Relaxed surfaces of Ti12LiZn5O30 (Cm)

Miller indices refer to the conventional cell with roughly a = 9.8 Å, b = 11.2 Å, c = 10.1 Å, beta = 90.2°. A slab's termination, or an adsorbate's site, needn't be the most stable one. Unless it was free, the lattice is the bulk crystal's, which may come from another functional.

A (010) slab (2 Li, 60 O, 24 Ti and 10 Zn atoms, net moment 2 μB), relaxed in r2SCAN:
96
Lattice="9.7024 0 0 -0.0947 10.1663 0 0 0 24.1221" pbc="T T F"
O 2.185 6.902 6.846
O 9.223 8.569 6.951
O 7.851 5.119 7.144
O 9.253 1.447 7.195
O 6.751 2.237 7.329
O 0.483 3.643 7.259
O 2.925 2.943 7.353
O 2.119 0.003 7.471
Ti 1.366 1.901 7.52
Ti 8.313 3.298 7.526
O 6.781 8.118 7.469
Ti 1.231 8.313 7.541
Zn 8.071 10.039 7.529
Zn 1.622 5.137 7.602
Ti 8.204 6.857 7.618
O 0.367 6.569 8.101
Ti 6.21 1.879 9.028
O 7.074 0.146 9.109
O 4.381 1.325 9.109
Ti 3.485 3.215 9.119
O 4.27 8.934 9.07
O 5.269 3.634 9.245
Ti 5.97 8.174 9.165
Ti 2.939 10.133 9.226
O 1.749 1.837 9.293
O 8.005 3.199 9.294
O 2.652 4.899 9.26
O 5.27 6.566 9.338
O 1.671 8.508 9.321
Li 3.437 6.846 9.351
O 7.864 6.885 9.395
Zn 6.33 5.097 9.827
Zn 7.915 0.017 10.969
Zn 1.82 5.152 11.017
O 6.564 8.463 11.046
O 2.324 0.047 11.067
O 9.315 1.39 11.142
O 6.678 1.923 11.056
O 3.107 2.966 11.089
O 9.219 8.761 11.107
Ti 8.444 3.197 11.242
O 0.502 3.665 11.227
Ti 8.408 7.023 11.248
O 2.893 7.122 11.178
Ti 1.31 8.318 11.241
Ti 1.355 1.881 11.279
O 7.597 5.004 11.283
O 0.432 6.521 11.332
Ti 6.206 1.881 12.843
O 2.746 5.004 12.839
O 5.283 6.521 12.79
Ti 3.593 3.197 12.88
O 5.353 3.665 12.895
Ti 3.557 7.023 12.874
O 7.744 7.122 12.944
Ti 6.161 8.318 12.881
O 4.464 1.39 12.98
O 7.959 2.966 13.033
O 4.368 8.761 13.015
O 7.175 0.047 13.055
O 1.827 1.923 13.067
Zn 6.671 5.152 13.105
O 1.713 8.463 13.076
Zn 3.064 0.017 13.153
Zn 1.478 5.097 14.295
O 3.013 6.885 14.727
O 6.6 1.837 14.83
O 3.154 3.199 14.828
O 0.419 6.566 14.784
Li 8.288 6.846 14.771
O 6.522 8.508 14.801
O 0.418 3.634 14.877
O 7.503 4.899 14.862
Ti 7.79 10.133 14.896
O 2.222 0.146 15.013
O 9.233 1.325 15.013
Ti 8.336 3.215 15.003
Ti 1.119 8.174 14.957
Ti 1.359 1.879 15.094
O 9.121 8.934 15.052
O 5.218 6.569 16.021
Zn 6.473 5.137 16.52
Ti 3.353 6.857 16.504
Ti 6.218 1.901 16.602
Ti 3.462 3.298 16.596
Ti 6.082 8.313 16.581
Zn 3.22 10.039 16.594
O 6.971 0.003 16.651
O 1.93 8.118 16.654
O 1.9 2.237 16.793
O 7.776 2.943 16.769
O 4.402 1.447 16.928
O 5.335 3.643 16.863
O 3 5.119 16.978
O 4.372 8.569 17.171
O 7.036 6.902 17.276

A (130) slab (3 Li, 90 O, 36 Ti and 15 Zn atoms, net moment 3 μB), relaxed in r2SCAN with the first 48 atoms held:
144
Lattice="10.1667 0 0 0.1356 15.5833 0 0 0 23.8885" pbc="T T F"
O 1.949 1.519 10.85
O 8.388 1.553 10.845
O 1.994 6.709 10.839
O 8.433 6.737 10.819
O 8.612 11.954 10.826
O 1.939 11.831 10.873
O 5.039 0.61 11.193
O 5.084 5.803 11.191
O 5.006 11.073 11.163
Zn 0.013 0.327 11.273
Zn 0.059 5.539 11.319
Ti 10.252 10.817 11.261
Ti 7.042 5.112 11.384
Li 6.997 10.341 11.443
Ti 3.293 5.054 11.473
Ti 3.368 10.281 11.466
Ti 3.384 15.447 11.483
Ti 7.132 15.549 11.51
O 1.442 4.245 11.81
O 8.779 4.295 11.786
O 1.392 9.475 11.775
O 9.008 9.512 11.761
O 1.533 14.619 11.772
O 8.869 14.673 11.757
O 3.709 3.4 12.141
O 6.539 3.491 12.099
O 3.714 8.611 12.105
O 3.799 13.77 12.091
O 6.629 13.865 12.061
O 6.65 8.449 12.168
Ti 1.934 2.622 12.387
Ti 8.26 2.647 12.404
Ti 1.909 7.817 12.41
Ti 8.437 7.918 12.371
Ti 2.025 13.026 12.427
Ti 8.351 13.034 12.397
Zn 5.263 12.504 12.549
Zn 5.173 2.152 12.645
Zn 5.114 7.336 12.594
O 0.12 7.052 12.703
O 0.144 12.128 12.679
O 0.054 1.785 12.8
O 7.028 1.095 12.94
O 3.06 0.936 13.037
O 3.135 6.19 13.033
O 7.069 6.343 12.974
O 7.119 11.521 13.035
O 3.15 11.337 13.069
O 2.274 0.053 7.321
O 8.843 5.367 7.341
O 2.064 10.421 7.407
O 8.253 10.417 7.422
O 8.405 0.017 7.535
O 1.845 5.216 7.459
O 4.841 4.518 7.639
O 5.279 14.578 7.585
O 5.123 9.601 7.773
O 1.47 2.784 7.86
Ti 0.087 4.394 7.936
Li 6.678 3.853 7.991
Zn 0.126 9.37 7.977
O 8.775 13.162 7.961
Ti 3.262 3.869 8.065
O 1.512 8.03 8.084
Ti 3.344 9.057 8.078
Ti 7.046 9.099 8.135
O 1.497 13.32 8.148
Ti 7.029 14.233 8.146
Ti 3.457 14.262 8.055
Zn 10.137 14.498 8.069
O 8.851 8.134 8.314
O 9.187 2.953 8.438
O 6.637 7.265 8.396
O 6.696 2.043 8.48
O 3.749 7.266 8.614
O 3.738 12.415 8.583
Ti 1.967 1.245 8.7
O 3.688 2.145 8.715
Ti 8.332 6.461 8.837
Ti 2.021 11.68 8.777
O 6.643 12.548 8.832
Ti 8.338 1.46 8.883
Ti 2.03 6.507 8.894
Ti 8.329 11.604 8.866
Zn 5.242 6.016 8.993
O 0.183 0.423 9.222
Zn 5.219 11.277 9.202
Zn 5.221 1.214 9.321
O 0.138 5.567 9.338
O 0.105 10.862 9.302
O 7.057 4.995 9.542
O 3.083 4.791 9.621
O 3.122 9.946 9.601
O 7.086 10.068 9.597
O 3.354 15.166 9.578
O 7.089 15.251 9.602
O 1.907 2.858 14.307
O 8.444 2.891 14.266
O 1.917 8.099 14.303
O 8.445 8.096 14.298
O 1.828 13.293 14.293
O 8.674 13.324 14.261
O 4.925 2.004 14.665
Zn 10.216 6.678 14.697
O 5.083 7.167 14.657
Zn 10.259 11.862 14.672
O 5.139 12.392 14.676
Ti 10.121 1.665 14.765
Ti 7.038 11.619 14.912
Li 6.93 1.211 14.988
Ti 7.052 6.527 14.974
Ti 3.239 1.309 15.068
Ti 3.26 6.392 15.099
Ti 3.27 11.576 15.086
O 1.31 0.477 15.226
O 6.531 4.838 15.159
O 8.858 0.487 15.271
O 1.485 5.571 15.314
O 1.518 10.775 15.314
O 8.793 10.834 15.354
O 8.744 5.731 15.513
O 6.552 10.052 15.592
Ti 1.878 3.801 15.842
Ti 8.245 3.888 15.786
O 3.728 4.772 15.808
Ti 8.42 9.054 15.829
Zn 5.161 13.987 15.812
Ti 1.91 14.229 15.837
Ti 8.585 14.286 15.799
O 3.696 15.231 15.789
Zn 5.257 3.525 15.881
Zn 5.173 8.712 15.871
Ti 1.862 8.995 15.855
O 3.731 10.006 15.85
O 6.798 14.962 15.967
O 0.037 3.139 16.087
O 10.218 8.602 16.295
O 7.089 7.78 16.425
O 3.071 12.86 16.441
O 7.316 12.908 16.412
O 0.175 13.902 16.435
O 2.933 2.435 16.539
O 3.055 7.62 16.483
O 7.054 2.984 16.692

A (001) slab (2 Li, 60 O, 24 Ti and 10 Zn atoms, net moment 1.8 μB), relaxed in r2SCAN with the first 56 atoms held:
96
Lattice="7.3883 0 0 -1.0177 7.3179 0 0 0 34.8495" pbc="T T F"
O 6.636 4.768 11.647
O 3.809 7.23 11.647
Ti 3.734 1.451 11.84
Ti 0.923 3.898 11.84
Ti 5.492 6.309 11.869
O 0.293 0.337 12.232
O 4.878 2.815 12.272
O 2.116 5.219 12.272
O 4.925 5.658 13.499
O 3.194 0.838 13.624
Zn 1.182 1.357 13.645
O 0.39 3.279 13.624
Zn 5.735 3.836 13.748
Zn 3.009 6.208 13.748
O 4.8 2.716 15.101
O 2.029 5.128 15.101
O 0.39 0.447 15.17
Li 5.428 6.235 15.498
Ti 3.701 1.32 15.588
O 1.868 2.146 15.61
Ti 0.798 3.848 15.588
O 6.517 4.579 15.614
O 3.638 7.086 15.614
Ti 5.391 3.369 16.831
Ti 2.594 5.804 16.831
O 2.523 0.049 16.963
Ti 0.752 0.864 16.962
O -0.3 2.506 16.963
O 4.284 4.921 17.097
O 4.224 2.046 17.333
O 1.444 4.465 17.333
O 5.998 6.89 17.516
Ti 5.073 5.828 18.748
Zn 3.335 1.039 18.767
O 1.35 1.55 18.82
Zn 0.57 3.447 18.767
O 5.955 4.11 18.8
O 3.25 6.464 18.8
O 6.009 6.902 20.067
O 4.238 2.071 20.164
O 1.468 4.483 20.164
Ti 0.801 0.92 20.601
O 4.349 4.996 20.592
O 2.516 0.053 20.691
O -0.294 2.499 20.691
Ti 5.398 3.339 20.672
Ti 2.564 5.806 20.672
O 1.937 2.225 21.843
O 6.574 4.697 21.814
O 3.746 7.158 21.814
Ti 3.671 1.38 22.006
Ti 0.861 3.826 22.006
Ti 5.43 6.237 22.036
O 0.231 0.266 22.398
O 4.816 2.744 22.438
O 2.054 5.148 22.438
O 5.484 6.299 6.972
O 1.515 1.74 8.736
O 6.091 4.233 8.744
Ti 5.149 5.915 8.672
O 3.353 6.616 8.744
Zn 3.303 0.956 8.773
Zn 0.492 3.404 8.773
O 6.102 7.009 9.823
O 4.318 2.14 9.929
O 1.525 4.572 9.929
Ti 0.888 1.02 10.42
Ti 5.443 3.42 10.491
O 4.38 5.032 10.49
Ti 2.638 5.862 10.491
O 2.563 0.113 10.576
O -0.241 2.554 10.576
O 2.017 2.317 11.661
O 4.845 5.566 23.64
O 3.117 0.767 23.774
Zn 1.138 1.307 23.804
O 0.331 3.193 23.774
Zn 5.762 3.762 23.878
Zn 2.932 6.225 23.878
O 0.264 0.303 25.34
O 4.72 2.797 25.274
O 2.12 5.06 25.274
Li 5.411 6.216 25.377
O 1.988 2.284 25.836
O 6.526 4.64 25.778
O 3.697 7.103 25.778
Ti 3.764 1.324 26
Ti 0.793 3.911 26
Ti 0.929 1.067 26.713
Ti 5.336 3.438 26.886
Ti 2.67 5.759 26.886
O 2.516 0.081 27.115
O -0.267 2.503 27.115
O 4.254 4.886 27.351
O 4.418 2.006 27.56
O 1.378 4.653 27.56

A (20-3) slab (4 Li, 120 O, 48 Ti and 20 Zn atoms, net moment 4 μB), relaxed in r2SCAN with the first 84 atoms held:
192
Lattice="11.1451 0 0 -5.5725 17.6751 0 0 0 26.7468" pbc="T T F"
O -1.837 12.37 11.244
O 1.837 12.37 11.244
O 1.909 4.588 11.334
O 5.573 4.555 11.316
O 9.236 4.588 11.334
O 5.573 12.278 11.297
Zn -1.833 10.445 11.598
Zn 1.833 10.445 11.598
Ti 5.573 10.354 11.557
Li 0 4.957 11.736
Ti 3.648 5.018 11.668
Ti 7.497 5.018 11.668
Ti -1.879 14.068 11.816
Ti 1.879 14.068 11.816
Ti 5.573 14.033 11.879
O -1.875 16.194 11.915
O 1.875 16.194 11.915
O 5.573 16.163 11.858
Ti 0 7.911 12.023
Ti -3.709 16.667 12.013
Ti 0 16.658 11.97
Ti 3.709 16.667 12.013
O -3.709 14.471 12.077
O 3.709 14.471 12.077
Zn 1.807 2.636 12.242
Zn 9.338 2.636 12.242
Ti 3.719 7.905 12.178
Ti 7.427 7.905 12.178
O 5.573 8.421 12.216
O 0 14.48 12.205
Zn 5.573 2.57 12.322
O -1.871 8.36 12.337
O 1.871 8.36 12.337
O 1.831 0.697 12.683
O 5.573 0.651 12.7
O 9.314 0.697 12.683
O 0 3.182 12.931
O 3.714 3.318 12.874
O 7.431 3.318 12.874
O 3.736 6.19 13.087
O 7.409 6.19 13.087
O 0 6.429 13.171
O 5.573 10.798 13.375
O -1.842 10.719 13.543
O 1.842 10.719 13.543
O 5.573 13.693 13.816
O -1.793 13.765 13.892
O 1.793 13.765 13.892
O -3.736 16.339 14.034
O 3.736 16.339 14.034
O 0 8.524 14.106
O 3.664 8.557 14.124
O 7.481 8.557 14.124
O 0 16.247 14.087
Ti 0 14.322 14.347
Zn -3.74 14.414 14.388
Zn 3.74 14.414 14.388
Li 5.573 8.926 14.526
Ti -1.925 8.987 14.459
Ti 1.925 8.987 14.459
Ti 1.879 0.361 14.607
Ti 9.266 0.361 14.607
O 5.573 2.457 14.648
Ti 5.573 0.326 14.669
O 1.875 2.487 14.706
O 9.271 2.487 14.706
Ti 0 2.951 14.76
Ti 3.709 2.961 14.803
Ti 7.436 2.961 14.803
Ti 5.573 11.88 14.813
O 3.709 0.765 14.867
O 7.436 0.765 14.867
O 0 0.774 14.995
Zn 3.766 6.604 15.032
Zn 7.379 6.604 15.032
Ti -1.854 11.873 14.969
Ti 1.854 11.873 14.969
O 0 12.389 15.007
Zn 0 6.539 15.112
O -3.701 12.329 15.127
O 3.701 12.329 15.127
O 0 4.619 15.49
O 3.742 4.665 15.474
O 7.403 4.665 15.474
O 5.573 13.251 7.298
O 1.842 2.687 7.9
O 9.303 2.687 7.9
O 3.691 8.637 8.303
O 7.454 8.637 8.303
O 3.428 0.315 8.401
O 7.717 0.315 8.401
O -1.72 5.826 8.38
O 1.72 5.826 8.38
O 0 0.384 8.533
O 0 8.293 8.478
Ti 1.837 1.036 8.828
Ti 9.308 1.036 8.828
O -3.528 12.173 8.808
O 0 12.189 8.777
O 3.528 12.173 8.808
Ti 0 6.291 8.894
Zn 3.104 6.954 8.894
Zn 8.041 6.954 8.894
Ti 5.573 12.812 8.86
Li 5.573 0.678 8.953
Ti 3.705 10.15 9.132
Ti 7.44 10.15 9.132
Ti 0 9.906 9.16
Ti 1.885 3.846 9.252
Ti 9.26 3.846 9.252
O -1.807 10.465 9.277
O 1.807 10.465 9.277
O 5.573 10.6 9.276
O 0 4.343 9.389
O 3.801 4.374 9.401
O 7.344 4.374 9.401
Ti -1.813 12.598 9.353
Ti 1.813 12.598 9.353
Zn -1.89 16.404 9.517
Zn 1.89 16.404 9.517
Ti 5.573 3.78 9.625
Zn 5.573 16.311 9.561
O -1.816 14.369 9.794
O 1.816 14.369 9.794
O 5.573 14.408 9.848
O 5.573 2.16 10.147
O 0 16.775 10.102
O -3.731 16.949 10.147
O 3.731 16.949 10.147
O 1.917 2.213 10.273
O 9.228 2.213 10.273
O 0 6.772 10.635
O 3.711 6.786 10.71
O 7.434 6.786 10.71
O 0 9.732 11.025
O 3.769 9.805 11.033
O 7.376 9.805 11.033
O 5.573 7.185 15.604
O -1.837 7.272 15.627
O 1.837 7.272 15.627
O -1.911 10.121 15.893
O 1.911 10.121 15.893
O 5.573 10.46 15.894
O 0 14.812 16.125
O -3.752 14.743 16.297
O 3.752 14.743 16.297
O 1.803 0.054 16.65
O 5.573 0.118 16.588
O 9.342 0.054 16.65
O -1.836 12.605 16.84
O 1.836 12.605 16.84
O 5.573 12.802 16.814
O 3.758 2.618 16.898
O 7.387 2.618 16.898
O 0 2.483 16.973
Zn 3.671 0.669 17.086
Zn 7.474 0.669 17.086
Ti 0 0.644 17.162
Ti -3.544 12.95 17.328
Ti 3.544 12.95 17.328
Li 0 13.157 17.264
Ti 3.75 4.399 17.352
Ti 7.395 4.399 17.352
O 3.736 6.469 17.419
O 7.409 6.469 17.419
Ti -1.848 6.828 17.494
Ti 1.848 6.828 17.494
Ti 5.573 6.99 17.454
O 0 6.331 17.604
Ti 0 15.942 17.559
Ti -3.702 15.775 17.723
Ti 3.702 15.775 17.723
Zn -2.605 9.938 17.75
Zn 2.605 9.938 17.75
Ti 0 4.219 17.895
O 2.022 4.771 17.859
O 5.573 4.781 17.925
O 9.123 4.771 17.859
Zn 5.573 10.419 17.855
O 5.573 16.322 17.94
O -1.825 16.449 17.916
O 1.825 16.449 17.916
O 3.835 11.265 18.139
O 7.31 11.265 18.139
O 5.573 8.533 18.22
O -1.899 8.346 18.329
O 1.899 8.346 18.329
O -3.542 14.239 18.667
O 3.542 14.239 18.667
O 0 14.625 18.837
O 0 0.844 18.968
O 0 3.855 19.476

A (201) slab (3 Li, 90 O, 36 Ti and 15 Zn atoms, net moment 2.8 μB), relaxed in r2SCAN with the first 54 atoms held:
144
Lattice="11.1451 0 0 5.5725 11.3055 0 0 0 28.02" pbc="T T F"
O 7.409 9.934 11.712
O 14.881 9.934 11.712
O 1.842 1.023 11.894
O 9.303 1.023 11.894
O 5.573 1.201 11.945
O 11.145 9.889 11.962
Zn 11.145 7.99 12.38
Zn 7.379 8.08 12.432
Zn 14.911 8.08 12.432
O 11.145 5.676 12.638
O 3.698 5.624 12.678
O 7.447 5.624 12.678
O 5.573 3.488 13.076
Ti 5.573 5.644 13.144
O 5.573 7.487 13.08
O 1.837 3.555 13.158
O 9.308 3.555 13.158
Ti 9.282 5.603 13.161
Ti 13.008 5.603 13.161
O 9.286 7.564 13.206
O 13.004 7.564 13.206
Ti 11.145 11.259 13.242
Ti 7.427 11.104 13.261
Ti 14.864 11.104 13.261
O 9.274 11.02 13.736
O 13.016 11.02 13.736
O 5.573 11.149 13.777
O 7.481 9.287 14.215
O 11.145 9.3 14.179
O 14.809 9.287 14.215
Li 5.573 8.95 14.643
Ti 9.22 9.026 14.692
Ti 13.07 9.026 14.692
O 5.573 1.227 14.874
Ti 5.573 3.194 14.901
Ti 1.879 3.261 14.925
Ti 9.266 3.261 14.925
O 5.573 5.189 14.907
O 1.793 1.163 14.957
O 9.352 1.163 14.957
O 9.314 5.213 14.95
O 12.976 5.213 14.95
O 11.145 2.943 15.394
O 3.709 3.068 15.365
O 7.436 3.068 15.365
Ti 11.145 0.803 15.58
Zn 3.74 0.777 15.676
Zn 7.406 0.777 15.676
O 9.308 7.812 16.075
O 12.982 7.812 16.075
O 5.573 7.767 16.324
O 9.303 10.206 16.256
O 12.987 10.206 16.256
O 5.573 10.384 16.308
O 3.813 0.512 7.452
O 7.332 0.512 7.452
O 11.145 0.648 7.456
Zn 9.292 9.982 8.119
Zn 12.998 9.982 8.119
Zn 5.573 10.078 8.081
O 5.573 8.002 8.227
O 9.217 7.96 8.29
O 13.073 7.96 8.29
O 11.145 9.577 8.533
O 11.145 5.742 8.693
O 3.731 5.769 8.763
O 7.414 5.769 8.763
Ti 3.763 7.615 8.848
Ti 7.382 7.615 8.848
Ti 11.145 7.617 8.805
O 7.415 9.824 8.847
O 14.875 9.824 8.847
Ti 3.787 1.481 8.872
Ti 7.358 1.481 8.872
Ti 11.145 1.615 8.875
O 1.914 1.732 9.244
O 9.231 1.732 9.244
O 5.573 2.082 9.256
O 3.754 0.052 10.034
O 7.391 0.052 10.034
O 11.145 0.143 10.033
Li 11.145 10.744 10.286
O 11.145 3.326 10.388
Ti 11.145 5.251 10.443
Ti 7.49 11.104 10.361
Ti 14.8 11.104 10.361
Ti 3.689 5.327 10.539
Ti 7.456 5.327 10.539
O 11.145 7.382 10.541
O 3.772 3.324 10.643
O 7.373 3.324 10.643
O 3.779 7.359 10.607
O 7.366 7.359 10.607
O 5.573 5.084 11.013
O 9.286 5.219 10.965
O 13.004 5.219 10.965
Ti 5.573 2.934 11.216
Zn 1.829 2.892 11.276
Zn 9.316 2.892 11.276
Zn 5.573 5.871 16.786
Zn 9.306 5.95 16.831
Zn 12.984 5.95 16.831
O 5.573 3.542 17.041
O 1.866 3.499 17.057
O 9.279 3.499 17.057
O 11.145 1.335 17.434
O 3.699 1.417 17.516
O 7.446 1.417 17.516
O 11.145 5.365 17.482
Ti 3.705 3.521 17.6
Ti 7.441 3.521 17.6
Ti 11.145 3.507 17.551
O 3.711 5.442 17.65
O 7.435 5.442 17.65
Ti 9.336 9 17.62
Ti 12.954 9 17.62
Ti 5.573 9.142 17.572
O 7.451 8.822 17.968
O 14.839 8.822 17.968
O 11.145 8.933 18.171
O 5.573 7.165 18.607
O 9.271 7.18 18.616
O 13.019 7.18 18.616
Li 11.145 6.828 18.879
Ti 3.655 7.23 19.058
Ti 7.49 7.23 19.058
Ti 11.145 1.136 19.243
Ti 3.671 1.19 19.25
Ti 7.474 1.19 19.25
O 5.573 10.296 19.214
O 9.269 10.357 19.179
O 13.021 10.357 19.179
O 11.145 2.973 19.298
O 3.69 3.04 19.353
O 7.455 3.04 19.353
O 1.823 0.798 19.837
O 5.573 0.834 19.787
O 9.322 0.798 19.837
Ti 11.145 10.145 19.797
Zn 7.422 10.032 19.961
Zn 14.869 10.032 19.961
O 7.409 8.143 20.521
O 14.881 8.143 20.521
O 11.145 9.378 21.237

A (010) slab with F added as an adsorbate (1 F, 2 Li, 60 O, 24 Ti and 10 Zn atoms, net moment 1 μB), relaxed in r2SCAN with the first 48 atoms held:
97
Lattice="9.7024 0 0 -0.0947 10.1663 0 0 0 24.1221" pbc="T T F"
O 2.188 6.902 5.598
O 9.226 8.568 5.7
O 9.252 1.444 5.948
O 7.853 5.119 5.894
O 0.483 3.64 6.005
O 6.75 2.236 6.08
O 2.924 2.942 6.104
O 2.122 0.003 6.221
O 6.787 8.124 6.221
Ti 1.366 1.899 6.27
Ti 8.312 3.297 6.275
Zn 1.62 5.136 6.35
Ti 1.233 8.314 6.291
Zn 8.07 10.036 6.281
Ti 8.208 6.857 6.37
O 0.369 6.569 6.851
Ti 6.209 1.88 7.779
O 4.27 8.935 7.822
O 7.073 0.148 7.863
O 4.381 1.325 7.861
Ti 3.484 3.215 7.869
Ti 5.971 8.175 7.916
O 1.748 1.835 8.043
O 8.005 3.201 8.043
O 5.268 3.635 7.993
O 2.65 4.898 8.009
Ti 2.939 10.133 7.978
O 5.271 6.566 8.082
Li 3.438 6.84 8.099
O 7.866 6.882 8.145
O 1.669 8.511 8.072
Zn 6.332 5.098 8.573
Zn 7.915 0.018 9.722
O 2.324 0.047 9.82
O 6.678 1.927 9.806
O 3.107 2.967 9.839
Zn 1.818 5.153 9.766
O 6.565 8.459 9.796
O 9.314 1.391 9.894
O 2.891 7.121 9.926
O 9.218 8.761 9.859
Ti 1.353 1.883 10.028
Ti 8.442 3.199 9.993
O 0.501 3.665 9.975
O 7.595 5.005 10.034
Ti 8.405 7.024 10
Ti 1.308 8.317 9.991
O 0.43 6.522 10.083
Ti 6.193 1.9 11.593
Ti 3.586 3.221 11.623
O 5.353 3.673 11.63
O 2.759 5.02 11.603
O 5.282 6.537 11.573
Ti 3.55 7.049 11.627
O 4.46 1.4 11.747
O 7.747 7.13 11.698
Ti 6.164 8.323 11.658
O 4.371 8.78 11.722
O 7.182 0.056 11.801
O 1.812 1.914 11.812
O 7.963 2.967 11.786
Zn 6.667 5.171 11.823
O 1.747 8.434 11.829
Zn 3.063 0.017 11.885
Zn 1.594 5.104 13.176
O 3.112 3.191 13.544
O 0.464 6.588 13.45
O 3.159 6.895 13.527
O 6.596 1.834 13.583
O 0.418 3.659 13.638
O 7.469 4.902 13.574
Li 8.309 6.884 13.555
O 6.478 8.536 13.578
Ti 7.754 10.137 13.62
O 2.168 0.115 13.739
Ti 8.345 3.246 13.727
Ti 1.098 8.198 13.698
O 9.12 8.971 13.735
O 9.202 1.355 13.777
Ti 1.327 1.889 13.82
Zn 3.383 0.194 15.209
Zn 6.524 5.258 15.235
Ti 6.22 2.043 15.346
Ti 3.444 3.381 15.314
O 5.315 3.766 15.333
Ti 3.287 6.972 15.306
F 7.57 7.023 15.316
O 4.314 8.754 15.327
O 6.973 0.058 15.451
O 1.925 2.191 15.505
O 7.763 3.039 15.531
O 1.805 7.975 15.464
Ti 6.114 8.497 15.465
O 2.894 5.117 15.592
O 4.453 1.607 15.871
O 5.176 6.54 16.078
O 5.781 7.458 17.018

A (010) slab with F added as an adsorbate (1 F, 2 Li, 60 O, 24 Ti and 10 Zn atoms, net moment 1 μB), relaxed in r2SCAN with the first 48 atoms held:
97
Lattice="9.7024 0 0 -0.0947 10.1663 0 0 0 24.1221" pbc="T T F"
O 2.188 6.902 5.598
O 9.226 8.568 5.7
O 9.252 1.444 5.948
O 7.853 5.119 5.894
O 0.483 3.64 6.005
O 6.75 2.236 6.08
O 2.924 2.942 6.104
O 2.122 0.003 6.221
O 6.787 8.124 6.221
Ti 1.366 1.899 6.27
Ti 8.312 3.297 6.275
Zn 1.62 5.136 6.35
Ti 1.233 8.314 6.291
Zn 8.07 10.036 6.281
Ti 8.208 6.857 6.37
O 0.369 6.569 6.851
Ti 6.209 1.88 7.779
O 4.27 8.935 7.822
O 7.073 0.148 7.863
O 4.381 1.325 7.861
Ti 3.484 3.215 7.869
Ti 5.971 8.175 7.916
O 1.748 1.835 8.043
O 8.005 3.201 8.043
O 5.268 3.635 7.993
O 2.65 4.898 8.009
Ti 2.939 10.133 7.978
O 5.271 6.566 8.082
Li 3.438 6.84 8.099
O 7.866 6.882 8.145
O 1.669 8.511 8.072
Zn 6.332 5.098 8.573
Zn 7.915 0.018 9.722
O 2.324 0.047 9.82
O 6.678 1.927 9.806
O 3.107 2.967 9.839
Zn 1.818 5.153 9.766
O 6.565 8.459 9.796
O 9.314 1.391 9.894
O 2.891 7.121 9.926
O 9.218 8.761 9.859
Ti 1.353 1.883 10.028
Ti 8.442 3.199 9.993
O 0.501 3.665 9.975
O 7.595 5.005 10.034
Ti 8.405 7.024 10
Ti 1.308 8.317 9.991
O 0.43 6.522 10.083
O 5.299 6.556 11.431
Ti 6.16 1.882 11.604
Ti 3.541 3.229 11.637
O 2.713 5.032 11.564
Ti 3.561 7.02 11.629
Ti 6.19 8.332 11.636
O 7.074 0.059 11.737
O 5.317 3.667 11.657
O 7.739 7.115 11.687
O 4.417 1.406 11.757
O 1.811 1.996 11.817
O 7.946 2.962 11.785
Zn 6.61 5.152 11.797
O 1.883 8.35 11.867
O 4.424 8.758 11.915
Zn 2.982 10.162 11.903
O 9.334 9.38 12.502
Zn 1.555 5.219 13.145
Li 8.256 6.676 13.428
Ti 8.058 10.095 13.393
O 3.397 6.566 13.525
O 0.425 6.739 13.474
O 6.614 1.804 13.571
O 3.095 3.319 13.595
O 0.38 3.75 13.597
O 7.434 4.947 13.556
Ti 0.905 8.415 13.633
O 2.077 0.204 13.697
Ti 8.315 3.236 13.711
O 6.766 8.537 13.652
Ti 1.343 2.006 13.843
O 9.232 1.437 13.891
F 9.08 8.978 14.847
Ti 3.409 6.907 15.246
O 2.003 8.112 15.206
Zn 3.151 10.064 15.179
Ti 6.13 1.874 15.338
Zn 6.516 4.825 15.272
O 4.325 1.45 15.431
Ti 3.401 3.374 15.386
Ti 6.184 8.634 15.419
O 7.662 3.128 15.47
O 1.855 2.307 15.557
O 5.631 6.524 15.563
O 4.399 8.675 15.605
O 6.832 0.176 15.766
O 2.974 5.185 15.779
O 5.208 3.58 15.858
O 6.555 7.173 16.52
